Relaxed crystal structures

NaAsTe2 (C2/c), relaxed in r2SCAN+rVV10:
{"group": "C2/c", "cell": {"a": 8.466, "b": 9.175, "c": 7.787, "beta": 126.3}, "sites": [["Na", "4e", 0, 0.6121, 0.25], ["As", "4e", 0, 0.1768, 0.25], ["Te", "8f", 0.2597, 0.354, 0.2813]]}

CaGeTe2 (P4/mmm), no spin, relaxed in r2SCAN+rVV10:
{"group": "P4/mmm", "cell": {"a": 4.356, "c": 6.191}, "sites": [["Ca", "1a", 0, 0, 0], ["Ge", "1d", 0.5, 0.5, 0.5], ["Te", "1b", 0, 0, 0.5], ["Te", "1c", 0.5, 0.5, 0]]}
